Relaxed point defects in SbLiCs2Cl6 (Fm-3m)

Each is one defect in a periodic cell, named by the atoms that it adds and removes. Nearby atoms may have rearranged, and its site needn't be the most stable one. Unless it was free, the lattice is the bulk crystal's, which may come from another functional.

One Cl vacancy (Cl29Cs10Li5Sb5, charge +1), relaxed in r2SCAN+rVV10:
49
Lattice="0 10.4144 0 -10.4144 5.2072 -5.2072 -5.2072 5.2072 10.4144" pbc="T T T"
Cl -10.434 10.413 -2.561
Cl -10.342 15.618 -2.608
Cs -7.819 7.9 -2.475
Cl -5.149 10.407 -2.484
Cs -7.817 12.925 -2.476
Cl -2.537 5.203 -0.072
Cl -12.951 15.62 -0.052
Cl -7.836 5.206 0.039
Sb -5.2 5.205 -0.036
Cl -10.446 7.768 0.033
Cl -5.139 7.856 -0.004
Li -5.426 10.412 0.003
Cl -2.232 10.412 0
Cl -5.138 12.968 -0.011
Cl -10.444 13.058 0.031
Li -10.383 15.621 0.027
Sb -10.511 10.414 0.069
Cl -7.829 10.411 0.144
Cl -5.07 10.414 2.488
Cs -13.055 13.098 2.538
Cs -13.054 18.144 2.539
Cs -2.57 2.632 2.589
Cl -5.183 5.202 2.556
Cs -7.828 7.788 2.62
Cs -2.572 7.777 2.589
Cs -7.828 13.038 2.618
Cl -10.459 15.621 2.625
Cl -10.685 10.417 2.753
Cl -7.824 10.416 5.116
Sb -5.149 10.412 5.138
Li -5.254 5.205 5.176
Cl -2.693 5.207 5.183
Cl -5.2 7.767 5.162
Cl -10.576 7.869 5.222
Sb -15.445 10.41 5.198
Li -10.168 10.392 5.219
Cl -15.584 13.023 5.207
Cl -10.566 12.975 5.216
Cl -5.195 13.057 5.163
Sb -10.467 15.618 5.236
Cl -7.797 15.62 5.2
Cl -15.589 18.215 5.206
Cl -13.095 15.618 5.261
Cs -7.815 7.839 7.744
Cl -10.604 10.421 7.661
Cs -7.815 12.985 7.746
Cl -5.209 5.204 7.797
Cl -5.195 10.411 7.786
Li -5.223 10.407 10.403

One Cl vacancy (Cl29Cs10Li5Sb5, charge -1), loosely relaxed in r2SCAN+rVV10:
49
Lattice="0 10.4144 0 -10.4144 5.2072 -5.2072 -5.2072 5.2072 10.4144" pbc="T T T"
Cs -7.84 7.81 -2.593
Cl -10.363 10.414 -2.596
Cl -5.323 10.41 -2.646
Cs -7.836 13.017 -2.595
Cl -10.222 15.619 -2.494
Li -10.429 15.621 -0.057
Sb -5.251 5.205 -0.003
Cl -2.543 5.211 -0.011
Cl -10.447 7.777 0.001
Cl -5.354 7.818 0.006
Sb -10.471 10.414 -0.009
Li -5.311 10.413 0.009
Cl -3.059 10.402 0.017
Cl -10.438 13.049 -0.001
Cl -5.351 13.001 0.002
Cl -7.841 5.204 0.125
Cl -7.806 10.41 0.054
Cs -2.513 2.454 2.411
Cs -2.514 7.95 2.416
Cl -10.456 15.619 2.5
Cl -5.2 5.2 2.593
Cl -5.371 10.412 2.635
Cs -13.05 13.035 2.561
Cs -13.047 18.208 2.563
Cs -7.866 7.802 2.653
Cl -10.59 10.418 2.723
Cs -7.865 13.024 2.651
Cl -2.635 5.21 5.017
Cl -2.582 10.41 5.108
Li -5.185 5.206 5.235
Cl -5.212 7.775 5.164
Cl -10.508 7.867 5.208
Sb -15.105 10.417 5.211
Li -10.28 10.397 5.242
Sb -5.227 10.414 5.209
Cl -10.512 12.968 5.207
Cl -5.201 13.049 5.163
Cl -15.43 13.138 5.236
Li -15.597 15.624 5.184
Cl -12.99 15.621 5.157
Sb -10.437 15.617 5.195
Cl -15.425 18.114 5.233
Cl -7.878 10.42 5.3
Cl -7.718 15.612 5.256
Cl -4.973 5.204 7.684
Cl -10.613 10.416 7.71
Cl -5.187 10.416 7.872
Cs -7.676 7.63 8.012
Cs -7.678 13.185 8.004

One Sb vacancy (Cl30Cs10Li5Sb4, charge -3), relaxed in r2SCAN+rVV10:
49
Lattice="0 10.4144 0 -10.4144 5.2072 -5.2072 -5.2072 5.2072 10.4144" pbc="T T T"
Cl -10.413 8.091 -5.206
Cs -7.978 7.637 -2.762
Cs -7.979 13.184 -2.763
Cl -10.373 10.412 -2.565
Cl -5.259 10.41 -2.619
Cl -10.433 15.617 -2.394
Li -10.439 15.619 -0.107
Sb -5.22 5.203 0.025
Cl -2.643 5.203 0.037
Cl 0 7.524 0
Cl -5.301 7.832 -0.026
Sb -10.392 10.41 0.015
Cl -7.726 10.406 -0.031
Li -5.097 10.411 -0.026
Cl -2.81 10.412 -0.012
Cl -5.304 12.989 -0.024
Cl -7.891 5.206 0.101
Cl -10.432 7.782 0.087
Cl -10.424 13.041 0.094
Cl -13.037 15.61 0.062
Cs -2.444 2.432 2.44
Cs -2.445 7.975 2.438
Cl -5.284 10.413 2.531
Cl -10.474 15.624 2.524
Cs -7.81 7.809 2.604
Cs -7.81 13.012 2.605
Cl -5.146 5.2 2.684
Cl -10.335 10.406 2.684
Cs -13.178 12.847 2.771
Cs -13.176 18.389 2.77
Cl -2.585 5.212 5.147
Cl -5.198 7.781 5.118
Cl -5.186 13.039 5.119
Cl -7.73 15.613 5.107
Cl -10.315 7.832 5.234
Cl -12.81 10.41 5.223
Li -10.522 10.412 5.239
Cl -7.892 10.416 5.241
Sb -5.228 10.411 5.194
Cl -10.321 12.989 5.232
Cl -12.977 15.619 5.173
Sb -10.399 15.619 5.187
Li -5.182 5.204 5.316
Cl -5.188 5.203 7.603
Cl -10.361 10.408 7.832
Cl -5.246 10.412 7.769
Cs -7.641 7.638 7.972
Cs -7.642 13.183 7.972
Li -5.207 10.411 10.412

One interstitial Cl atom (Cl31Cs10Li5Sb5, charge +1), relaxed in r2SCAN+rVV10:
51
Lattice="0 10.4144 0 -10.4144 5.2072 -5.2072 -5.2072 5.2072 10.4144" pbc="T T T"
Cl -10.428 10.409 -2.608
Cl -10.783 15.621 -2.61
Cl -5.166 10.415 -2.546
Cs -7.754 12.792 -2.451
Cs -7.75 8.041 -2.444
Cl -7.895 5.203 -0.15
Cl -10.463 7.789 -0.052
Sb -10.492 10.415 -0.107
Cl -2.713 10.42 -0.125
Cl -10.467 13.033 -0.063
Cl -0.058 2.634 0.02
Sb -5.204 5.205 0.025
Cl -5.189 7.85 0.014
Cl -0.069 7.779 0.023
Li -5.342 10.416 0.018
Sb -0.241 10.413 0.001
Cl -5.193 12.975 0.019
Cl -12.962 15.616 0.023
Li -10.395 15.629 -0.048
Cl -2.593 5.199 0.076
Cl -7.788 10.415 0.147
Cl -5.097 10.407 2.536
Cs -13.089 13.166 2.542
Cs -13.093 18.071 2.541
Cs -2.67 2.633 2.591
Cl -5.27 5.202 2.648
Cs -7.822 7.746 2.563
Cs -2.669 7.772 2.585
Cl -10.616 10.412 2.609
Cs -7.821 13.077 2.57
Cl -10.398 15.619 2.556
Cl -12.144 10.411 4.429
Cl -7.785 10.399 4.95
Cl -2.633 5.203 5.124
Sb -5.157 10.407 5.134
Li -5.265 5.2 5.213
Cl -5.196 7.767 5.17
Cl -5.2 13.053 5.168
Cl -13.106 15.623 5.224
Sb -10.396 15.625 5.212
Cl -7.789 15.626 5.226
Cl -10.337 7.827 5.252
Cl -10.323 12.992 5.252
Li -9.998 10.444 5.49
Cl -13.295 10.414 6.3
Cl -5.138 5.204 7.749
Cs -7.776 7.82 7.775
Cl -10.25 10.413 7.806
Cl -5.297 10.41 7.816
Cs -7.773 13.009 7.778
Li -5.218 10.404 10.283

One interstitial Cl atom (Cl31Cs10Li5Sb5, charge -1), relaxed in r2SCAN+rVV10:
51
Lattice="0 10.4144 0 -10.4144 5.2072 -5.2072 -5.2072 5.2072 10.4144" pbc="T T T"
Cl -10.221 10.465 -2.698
Cl -5.192 5.15 -2.575
Cl -10.376 15.592 -2.582
Cl -5.403 10.499 -2.492
Cs -7.74 7.639 -2.316
Cs -7.78 13.186 -2.097
Cl -0.365 7.72 -0.072
Cl -10.409 7.813 -0.056
Cl -12.873 15.637 -0.12
Cl -0.257 2.514 0.011
Cl -2.674 5.16 0.031
Sb -10.355 10.421 -0.033
Li -5.189 10.45 0.042
Cl -2.687 10.404 -0.014
Sb -0.014 10.403 -0.007
Sb -5.154 5.209 0.091
Cl -5.117 7.838 0.053
Cl -10.424 13.089 0.086
Li -10.42 15.6 0.104
Cl -7.713 10.391 0.174
Cl -5.167 12.976 0.182
Cl -7.99 5.254 0.278
Cs -13.054 18.403 2.252
Cs -13.014 12.866 2.379
Cs -2.574 2.58 2.6
Cs -7.749 7.796 2.645
Cs -2.565 7.835 2.595
Cl -10.428 10.372 2.586
Cl -5.193 10.385 2.598
Cl -10.718 15.731 2.639
Cl -5.121 5.248 2.694
Cs -7.84 13.065 2.711
Cl -2.551 5.235 5.023
Cl -5.179 13.074 5.138
Li -5.51 5.256 5.241
Cl -5.185 7.772 5.203
Cl -9.875 7.95 5.212
Cl -13.001 10.53 5.2
Cl -10.148 12.909 5.229
Cl -13.013 14.36 5.243
Cl -7.833 15.595 5.194
Li -10.478 10.45 5.271
Sb -5.154 10.429 5.251
Cl -7.693 10.473 5.296
Sb -10.8 15.764 5.25
Li -14.742 16.009 5.282
Cl -12.82 17.391 5.288
Cl -5.196 5.218 7.719
Cs -7.789 7.77 7.836
Cs -7.86 13.093 7.762
Cl -5.037 10.413 7.884

One interstitial Cs atom (Cl30Cs11Li5Sb5, charge +1), loosely relaxed in r2SCAN+rVV10:
51
Lattice="0 10.4144 0 -10.4144 5.2072 -5.2072 -5.2072 5.2072 10.4144" pbc="T T T"
Cl -10.428 7.788 -5.176
Cs -7.696 12.808 -3.594
Cs -7.786 7.904 -2.815
Cl -10.312 10.518 -2.768
Cl -10.159 15.342 -2.453
Cs -8.146 13.495 -0.304
Cl -4.825 7.871 -0.216
Cl -2.493 5.181 -0.105
Sb -5.108 5.377 -0.081
Cl -10.519 7.736 -0.096
Sb -10.519 10.335 -0.067
Li -10.666 15.782 -0.078
Cl -7.608 6.123 -0.027
Cl -7.7 10.226 -0.019
Cl -2.555 10.402 -0.041
Li -5.252 10.507 0.033
Cl -11.17 12.874 -0.014
Cl -4.996 12.918 0.039
Cl -10.028 15.283 2.288
Cs -2.588 7.79 2.435
Cs -2.594 2.552 2.529
Cl -5.129 10.33 2.544
Cl -10.379 10.426 2.521
Cs -12.992 18.178 2.497
Cl -5.178 5.249 2.567
Cs -13.095 12.887 2.619
Cs -7.692 7.908 2.684
Cs -7.623 12.773 3.072
Cl -10.284 7.756 4.849
Cl -12.95 15.43 4.825
Cl -12.913 10.423 5.001
Sb -10.282 15.492 4.996
Cl -2.651 4.936 5.134
Li -5.182 5.161 5.053
Cl -5.087 7.703 5.207
Li -10.389 10.308 5.189
Sb -5.177 10.303 5.238
Cl -2.614 10.441 5.216
Cl -10.329 12.899 5.231
Cl -7.669 15.583 5.225
Cl -7.878 10.272 5.346
Cl -5.139 13.005 5.3
Cl -10.427 15.664 7.587
Cl -10.582 10.243 7.714
Cs -7.725 12.984 7.704
Cl -5.226 5.235 7.828
Cs -7.833 7.75 7.808
Cl -5.188 10.27 7.804
Cl -5.241 12.929 10.135
Li -5.236 10.347 10.371
Sb -5.19 15.586 10.365

One interstitial Li atom (Cl30Cs10Li6Sb5, charge +1), relaxed in r2SCAN+rVV10:
51
Lattice="0 10.4144 0 -10.4144 5.2072 -5.2072 -5.2072 5.2072 10.4144" pbc="T T T"
Cs -7.795 7.808 -2.57
Cl -5.202 10.412 -2.556
Cl -10.366 10.455 -2.642
Cl -10.381 15.596 -2.596
Cs -7.78 13.02 -2.171
Cl -10.401 7.762 -0.076
Sb -0.023 0.039 -0.01
Sb -5.181 5.232 0.026
Cl -2.533 5.242 0.003
Li -0.024 5.22 -0.009
Cl -5.181 7.843 -0.01
Sb -10.417 10.41 -0.004
Li -5.21 10.404 0.014
Cl -2.602 10.382 -0.01
Li -10.418 15.618 0.022
Cl -7.841 5.248 0.072
Cl -7.768 10.373 0.065
Cl -5.143 12.964 0.069
Cl -10.432 13.058 0.065
Cs -13.051 18.215 2.158
Cs -2.595 2.606 2.577
Cl -5.205 5.24 2.636
Cs -7.829 7.807 2.598
Cs -2.588 7.807 2.602
Cl -10.464 10.371 2.631
Cl -5.213 10.372 2.559
Cs -13.037 13.013 2.557
Cs -7.82 13.005 2.622
Cl -10.453 15.637 2.578
Cl -2.647 5.238 5.129
Cl -2.572 10.365 5.119
Cl -5.271 13.062 5.124
Li -5.21 5.208 5.196
Cl -5.237 7.77 5.206
Cl -10.607 7.856 5.213
Cl -12.945 10.223 5.201
Li -10.421 10.378 5.214
Cl -7.879 10.379 5.195
Sb -5.238 10.382 5.173
Cl -15.546 13.05 5.212
Cl -10.494 12.982 5.196
Sb -10.393 15.572 5.214
Cl -7.812 15.639 5.207
Cl -13.085 15.808 5.204
Cl -15.424 18.177 5.19
Li -13.014 18.222 5.201
Cl -5.212 5.201 7.747
Cs -7.818 7.832 7.821
Cl -10.435 10.401 7.778
Cl -5.188 10.42 7.835
Cs -7.802 12.988 7.788

One interstitial Sb atom (Cl30Cs10Li5Sb6, charge +5), loosely relaxed in r2SCAN+rVV10:
51
Lattice="0 10.4144 0 -10.4144 5.2072 -5.2072 -5.2072 5.2072 10.4144" pbc="T T T"
Li -10.488 10.577 -4.899
Cs -8.169 7.571 -2.605
Cs -8.374 14.089 -2.604
Cl -10.922 15.896 -2.601
Cl -5.15 9.583 -2.531
Cl -10.179 10.572 -2.532
Sb -6.922 11.19 -2.498
Cl -5.578 12.566 -0.79
Cl -2.541 5.19 -0.115
Cl -7.529 10.014 -0.125
Cl -2.731 10.521 -0.145
Li -10.252 15.741 -0.095
Sb -5.123 5.265 -0.032
Cl -10.587 7.862 0.037
Cl -12.948 10.489 0.044
Cl -7.817 5.444 0.135
Li -5.059 10.274 0.052
Cl -10.42 13.166 0.111
Cl -5.006 7.648 0.215
Sb -10.461 10.432 0.164
Cs -7.646 13.024 2.313
Cs -2.563 2.843 2.543
Cl -5.104 5.183 2.634
Cs -7.759 7.799 2.602
Cs -2.439 7.767 2.588
Cs -12.993 13.021 2.562
Cl -10.516 15.805 2.578
Cl -5.084 10.479 2.743
Cs -13.037 18.326 2.725
Cl -10.313 10.205 2.762
Cl -10.086 12.92 4.755
Sb -10.198 15.353 4.939
Cl -7.672 15.601 5.032
Li -5.175 5.241 5.09
Cl -5.136 8.034 5.111
Cl -7.511 10.455 5.113
Cl -13.069 10.637 5.05
Cl -15.573 18.213 5.135
Sb -5.127 10.443 5.161
Cl -2.756 10.452 5.163
Cl -5.133 12.848 5.179
Li -10.748 10.576 5.296
Cl -12.927 15.284 5.433
Cl -10.882 17.943 6.143
Cl -5.12 10.393 7.554
Cl -5.259 5.27 7.668
Cs -7.775 7.866 7.721
Cl -10.399 10.763 7.77
Cs -7.581 12.936 7.816
Cl -5.293 7.904 10.225
Sb -5.362 5.351 10.262

One interstitial Sb atom (Cl30Cs10Li5Sb6, charge +3), loosely relaxed in r2SCAN+rVV10:
51
Lattice="0 10.4144 0 -10.4144 5.2072 -5.2072 -5.2072 5.2072 10.4144" pbc="T T T"
Cl -10.269 7.937 -5.105
Cl -10.48 15.577 -2.67
Cs -7.869 7.755 -2.462
Cl -5.015 9.826 -2.491
Cl -10.43 10.544 -2.351
Cs -7.981 13.056 -2.099
Cl -10.555 7.822 -0.205
Cl -5.103 12.859 -0.192
Li -10.483 15.62 -0.18
Cl -2.421 10.374 -0.098
Sb -5.154 5.267 0.023
Cl -7.862 10.296 0.045
Sb -10.527 10.4 0.048
Li -5.443 10.503 0.011
Cl -7.925 5.296 0.082
Cl -2.521 5.284 0.107
Cl -5.157 7.782 0.143
Cl -10.498 13.087 0.245
Cs -13.494 18.241 1.541
Cs -2.662 2.585 2.448
Cs -7.762 13.007 2.376
Cs -7.782 7.731 2.548
Cs -2.593 7.831 2.547
Cl -5.2 10.335 2.474
Cs -13.194 13.095 2.46
Cl -5.214 5.195 2.599
Cl -10.904 16.503 2.973
Cl -10.812 9.587 3.163
Sb -12.173 18.36 4.534
Cl -10.536 12.935 4.722
Cl -5.552 13.034 4.833
Cl -2.682 5.374 5.003
Cl -7.893 10.295 5.004
Sb -5.298 10.334 5.011
Cl -2.602 10.291 4.996
Li -5.261 5.213 5.12
Cl -5.331 7.759 5.113
Cl -15.396 18.256 5.134
Sb -15.601 10.469 5.173
Cl -7.861 15.533 5.165
Li -10.201 10.663 5.487
Sb -10.315 15.299 5.477
Cl -13.055 15.88 5.669
Cl -12.701 10.164 5.765
Cl -10.352 7.747 6.094
Cl -5.155 5.24 7.674
Cl -5.115 10.435 7.799
Cl -10.139 10.763 7.822
Cs -7.523 12.942 7.829
Cs -7.565 7.92 7.962
Li -5.21 10.424 10.199

One interstitial Sb atom (Cl30Cs10Li5Sb6, charge +2, atomic moments summing to 0.5 μB), loosely relaxed in r2SCAN+rVV10:
51
Lattice="0 10.4144 0 -10.4144 5.2072 -5.2072 -5.2072 5.2072 10.4144" pbc="T T T"
Cl -10.424 7.85 -5.147
Cl -5.228 5.211 -2.607
Cl -10.305 10.548 -2.616
Cl -10.374 15.552 -2.636
Cs -7.763 7.811 -2.516
Cl -5.162 10.361 -2.544
Cs -7.749 13.026 -1.805
Cl -10.378 7.761 -0.202
Sb -0.125 0.148 -0.02
Cl -2.554 5.238 0.04
Sb -5.188 5.261 0.049
Cl -5.121 7.834 -0.004
Sb -10.419 10.403 -0.01
Li -5.318 10.44 0.029
Cl -2.581 10.437 -0.01
Li -10.416 15.599 0.01
Cl -7.855 5.323 0.14
Cl -5.072 12.937 0.147
Cl -7.767 10.297 0.151
Cl -10.444 13.049 0.179
Cs -13.084 18.176 1.751
Cs -13.063 13.008 2.515
Cs -2.624 2.631 2.599
Cs -7.83 7.802 2.605
Cs -2.596 7.797 2.589
Cl -10.546 10.245 2.647
Cl -5.2 10.317 2.562
Cs -7.799 12.986 2.591
Cl -10.471 15.69 2.618
Cl -5.229 5.294 2.656
Cl -2.644 5.313 5.048
Cl -2.56 10.259 5.037
Cl -5.353 13.084 5.034
Li -5.118 5.155 5.141
Sb -5.228 10.345 5.141
Cl -5.299 7.781 5.209
Li -10.278 10.43 5.155
Cl -7.855 10.382 5.171
Cl -10.403 12.988 5.154
Sb -10.299 15.477 5.226
Cl -13.19 15.602 5.219
Cl -7.839 15.6 5.207
Sb -13.015 18.258 5.179
Cl -10.365 7.916 5.337
Cl -12.843 10.489 5.251
Cl -5.236 5.23 7.737
Cl -5.165 10.413 7.834
Cs -7.79 12.944 7.768
Cs -7.815 7.879 7.854
Li -5.336 10.391 10.347
Cl -5.264 12.927 10.338

Cl in place of one Cs atom (Cl31Cs9Li5Sb5, charge +2), relaxed in r2SCAN+rVV10:
50
Lattice="0 10.4144 0 -10.4144 5.2072 -5.2072 -5.2072 5.2072 10.4144" pbc="T T T"
Cl -10.409 12.931 -5.155
Cl -10.445 10.318 -2.616
Cs -7.877 12.999 -2.58
Cl -9.686 6.005 -2.428
Cl -8.241 7.357 -2.36
Sb -5.348 5.198 -0.084
Cl -5.253 7.809 -0.095
Cl -7.765 10.379 -0.106
Cl -5.245 12.936 -0.092
Cl -10.446 13.122 -0.124
Cl -12.905 15.645 -0.101
Cl -2.675 5.154 0.002
Li -0.289 5.193 0.03
Sb -10.35 10.381 -0.027
Cl -2.668 10.394 -0.036
Li -10.439 15.614 0.089
Li -5.212 10.39 0.231
Cl -7.927 5.099 0.275
Cl -10.484 7.821 0.276
Cs -7.75 7.874 2.546
Cs -13.024 12.973 2.48
Cs -13.098 18.224 2.536
Cs -2.675 2.635 2.587
Cl -5.287 5.176 2.58
Cs -2.697 7.721 2.587
Cl -5.216 10.384 2.608
Cs -7.754 12.901 2.567
Cl -10.34 10.491 2.703
Cl -10.345 15.598 2.817
Li -4.956 5.214 4.962
Cl -13.032 10.339 4.983
Cl -12.83 15.6 5.145
Cl -2.638 5.179 5.23
Cl -10.414 7.582 5.209
Li -10.526 10.438 5.164
Cl -5.312 13.052 5.228
Cl -10.445 13.174 5.203
Sb -10.447 15.573 5.234
Cl -5.305 7.708 5.261
Cl -7.831 10.39 5.27
Sb -5.224 10.4 5.258
Cl -8.04 15.579 5.273
Cl -10.51 15.564 7.615
Cl -10.503 10.3 7.675
Cs -7.844 7.849 7.848
Cl -5.344 5.1 7.865
Cl -5.143 10.427 7.885
Cs -7.854 12.885 7.895
Cl -5.199 7.781 10.192
Sb -5.222 5.21 10.288

Cl in place of one Cs atom (Cl31Cs9Li5Sb5, charge +4), loosely relaxed in r2SCAN+rVV10:
50
Lattice="0 10.4144 0 -10.4144 5.2072 -5.2072 -5.2072 5.2072 10.4144" pbc="T T T"
Li -8.965 8.85 -3.843
Cl -10.572 15.585 -2.862
Cs -7.762 13.145 -2.668
Cl -5.208 10.479 -2.586
Cl -10.445 10.502 -2.457
Cl -5.255 5.314 -2.379
Cl -8.135 7.486 -2.367
Li -6.583 8.809 -1.623
Cl -2.429 10.468 -0.136
Cl -10.323 12.919 -0.07
Cl -12.834 15.686 -0.118
Sb -5.186 5.247 0.006
Cl -2.79 5.301 -0.046
Sb -10.393 10.51 -0.045
Cl -8.003 10.466 -0.011
Cl -12.792 10.606 -0.026
Cl -5.173 13.274 -0.013
Cl -5.205 7.678 0.1
Cl -10.553 8.129 0.109
Cl -7.579 5.173 0.192
Li -10.47 15.924 0.165
Cl -5.1 5.255 2.441
Cl -10.437 10.593 2.383
Cl -10.298 15.674 2.488
Cs -2.647 2.596 2.578
Cs -2.672 7.938 2.571
Cl -5.182 10.47 2.572
Cs -13.012 13.242 2.588
Cs -7.779 7.883 2.731
Cs -7.712 13.061 2.72
Cs -13.052 18.168 2.655
Li -10.127 10.405 5.115
Cl -5.088 7.791 5.204
Cl -10.494 8.019 5.198
Cl -13.277 10.495 5.181
Cl -7.767 10.501 5.223
Sb -5.12 10.484 5.197
Cl -10.452 13.055 5.18
Cl -5.062 13.162 5.213
Sb -10.473 15.625 5.24
Cl -7.774 15.673 5.226
Li -5.451 5.283 5.264
Cl -13.076 15.699 5.26
Cs -7.809 7.91 7.681
Cs -7.764 13.05 7.7
Cl -5.228 10.472 7.806
Cl -5.146 5.281 7.939
Cl -5.322 7.678 10.31
Cl -5.244 13.26 10.346
Sb -5.245 5.24 10.373

Cl in place of one Cs atom (Cl31Cs9Li5Sb5, charge -2), relaxed in r2SCAN+rVV10:
50
Lattice="0 10.4144 0 -10.4144 5.2072 -5.2072 -5.2072 5.2072 10.4144" pbc="T T T"
Sb -10.369 5.237 -5.178
Cl -10.509 10.611 -2.798
Cl -7.838 7.895 -2.684
Cs -7.792 13.015 -2.642
Cl -10.446 15.492 -2.564
Li -6.529 9.11 -1.392
Li -10.347 15.659 -0.054
Sb -5.218 5.206 -0.024
Cl -2.637 5.26 -0.014
Sb -10.332 10.363 -0.046
Cl -2.498 10.433 -0.001
Cl -10.425 12.972 0.039
Cl -7.897 5.011 0.058
Cl -10.397 7.715 0.102
Cl -5.094 7.951 0.063
Cl -7.718 10.552 0.079
Cl -5.089 13.081 0.052
Cl -12.829 15.589 0.052
Cl -10.331 10.39 2.476
Cs -2.461 2.617 2.59
Cs -7.748 7.784 2.551
Cs -2.61 7.835 2.605
Cs -7.729 12.985 2.628
Cl -10.32 15.555 2.587
Cs -12.963 18.237 2.561
Cl -5.157 5.215 2.684
Cl -5.118 10.432 2.675
Cs -12.956 12.997 2.652
Cl -10.271 7.743 5.125
Cl -12.841 10.262 5.094
Cl -10.222 12.865 5.128
Cl -12.995 15.791 5.067
Li -5.119 5.192 5.199
Cl -2.616 5.191 5.223
Cl -5.154 7.754 5.236
Cl -7.689 10.362 5.167
Sb -5.165 10.41 5.207
Cl -5.17 13.06 5.194
Sb -10.37 15.62 5.218
Cl -7.715 15.608 5.214
Li -15.397 15.496 5.26
Li -11.752 11.775 6.537
Cl -5.178 5.188 7.761
Cs -7.753 7.834 7.79
Cl -10.313 10.29 7.781
Cs -7.783 13.031 7.822
Cl -10.276 15.787 7.87
Cl -5.238 10.491 7.953
Cl -5.296 7.912 10.282
Cl -5.21 13.069 10.348

Cl in place of one Cs atom (Cl31Cs9Li5Sb5, charge +1, atomic moments summing to 0.8 μB), relaxed in r2SCAN+rVV10:
50
Lattice="0 10.4144 0 -10.4144 5.2072 -5.2072 -5.2072 5.2072 10.4144" pbc="T T T"
Cl -10.432 12.938 -5.139
Cl -10.507 10.308 -2.623
Cs -7.825 12.931 -2.607
Cl -9.637 6.027 -2.417
Cl -8.208 7.399 -2.368
Cl -10.439 13.131 -0.193
Cl -12.891 15.641 -0.183
Sb -5.299 5.187 -0.077
Cl -5.251 7.797 -0.052
Cl -7.825 10.394 -0.054
Cl -2.612 5.156 -0.042
Li -0.15 5.205 0.011
Sb -10.403 10.398 -0.022
Cl -2.675 10.384 0.015
Cl -5.233 12.936 -0.048
Li -5.23 10.379 0.117
Cl -7.866 5.079 0.232
Li -10.432 15.604 0.217
Cl -10.51 7.84 0.251
Cs -12.995 13.02 2.527
Cs -2.681 2.642 2.585
Cl -5.242 5.175 2.596
Cs -2.709 7.709 2.584
Cs -7.802 7.827 2.579
Cl -5.27 10.376 2.566
Cs -7.788 12.945 2.606
Cs -13.067 18.182 2.579
Cl -10.353 10.501 2.671
Cl -10.412 15.57 2.682
Li -5.097 5.219 5.004
Cl -13.056 10.351 4.971
Cl -10.424 7.719 5.179
Li -10.537 10.437 5.173
Sb -5.212 10.403 5.217
Cl -5.271 13.042 5.221
Cl -10.408 13.053 5.225
Cl -12.948 15.58 5.213
Cl -7.889 15.601 5.209
Cl -2.705 5.194 5.277
Cl -5.266 7.727 5.269
Cl -7.808 10.387 5.255
Sb -10.444 15.569 5.253
Cl -10.502 10.299 7.713
Cl -10.426 15.594 7.747
Cs -7.867 7.822 7.795
Cl -5.146 10.435 7.841
Cl -5.354 5.069 7.901
Cs -7.887 12.911 7.854
Cl -5.248 7.768 10.161
Sb -5.231 5.208 10.322

Cl in place of one Li atom (Cl31Cs10Li4Sb5, charge +2), loosely relaxed in r2SCAN+rVV10:
50
Lattice="0 10.4144 0 -10.4144 5.2072 -5.2072 -5.2072 5.2072 10.4144" pbc="T T T"
Cl -10.506 10.41 -2.72
Cs -7.825 7.868 -2.627
Cs -7.826 12.954 -2.626
Cl -10.326 15.622 -2.489
Cl -5.128 5.2 -2.417
Cl -7.641 5.192 -0.062
Sb -10.596 10.412 -0.073
Cl -8.173 10.407 -0.08
Sb -5.203 5.205 -0.006
Cl -2.763 5.204 0.043
Cl -5.206 7.559 0.002
Cl -10.493 7.734 0.025
Cl -5.207 10.412 0.047
Cl -10.484 13.091 0.022
Cl -5.198 13.265 -0.004
Li -10.658 15.623 -0.046
Cl -2.24 10.42 0.062
Cl -5.27 5.197 2.405
Cs -7.883 7.878 2.541
Cs -7.885 12.943 2.535
Cs -2.572 2.546 2.613
Cs -2.574 7.868 2.607
Cl -10.466 10.411 2.568
Cl -5.278 10.41 2.622
Cs -13.001 12.97 2.603
Cl -10.317 15.621 2.648
Cs -13.002 18.271 2.607
Li -10.387 10.416 4.921
Cl -2.98 5.212 5.004
Cl -7.698 15.607 5.091
Cl -10.288 7.784 5.215
Cl -5.318 7.859 5.202
Sb -5.319 10.415 5.191
Cl -2.745 10.41 5.226
Cl -10.292 13.037 5.214
Cl -5.311 12.972 5.202
Cl -15.544 13.096 5.161
Cl -12.89 15.62 5.165
Sb -10.294 15.619 5.211
Cl -15.55 18.147 5.165
Sb -15.435 10.415 5.277
Cl -7.888 10.426 5.321
Li -15.345 15.617 5.282
Cl -12.646 10.407 5.397
Li -5.234 5.203 5.493
Cl -5.289 10.413 7.703
Cl -5.129 5.209 7.845
Cl -10.345 15.618 7.793
Cs -7.744 7.722 7.86
Cs -7.745 13.108 7.867

Cl in place of one Li atom (Cl31Cs10Li4Sb5, charge +4), loosely relaxed in r2SCAN+rVV10:
50
Lattice="0 10.4144 0 -10.4144 5.2072 -5.2072 -5.2072 5.2072 10.4144" pbc="T T T"
Sb -10.322 5.201 -5.156
Cs -7.764 7.796 -2.69
Cs -7.762 13.015 -2.688
Cl -10.595 10.399 -2.473
Cl -5.118 5.206 -2.41
Cl -10.408 15.623 -2.434
Sb -10.563 10.401 -0.058
Cl -8.216 10.406 -0.054
Cl -2.357 10.403 -0.056
Cl -0.009 2.679 0
Cl -7.596 5.206 -0.005
Sb -5.166 5.21 0.022
Cl -2.734 5.207 0.036
Cl -5.195 7.557 0.03
Cl -0.003 7.717 0.004
Cl -10.57 7.973 -0.043
Cl -12.958 10.401 -0.041
Cl -10.574 12.832 -0.047
Cl -5.204 13.273 0.027
Li -10.687 15.6 -0.006
Cl -5.439 10.416 0.192
Cl -10.335 15.607 2.318
Cl -10.56 10.409 2.369
Cs -2.621 2.474 2.5
Cl -5.166 5.206 2.465
Cs -2.617 7.921 2.499
Cs -7.866 7.789 2.575
Cs -7.858 13.025 2.567
Cs -13.007 13.044 2.713
Cs -13.005 18.177 2.714
Cl -5.337 10.407 2.763
Cl -10.291 12.97 5.147
Li -15.358 15.624 5.084
Sb -10.367 15.607 5.149
Cl -7.718 15.607 5.088
Cl -10.299 7.836 5.161
Cl -5.233 7.902 5.231
Cl -12.749 10.404 5.244
Li -10.443 10.399 5.217
Sb -5.293 10.41 5.207
Cl -2.79 10.406 5.184
Cl -5.227 12.91 5.231
Cl -13.01 15.608 5.223
Cl -7.775 10.413 5.283
Li -5.423 5.214 5.512
Cl -5.278 10.401 7.641
Cl -10.393 15.611 7.614
Cl -5.027 5.198 7.834
Cs -7.817 7.693 7.838
Cs -7.809 13.117 7.836
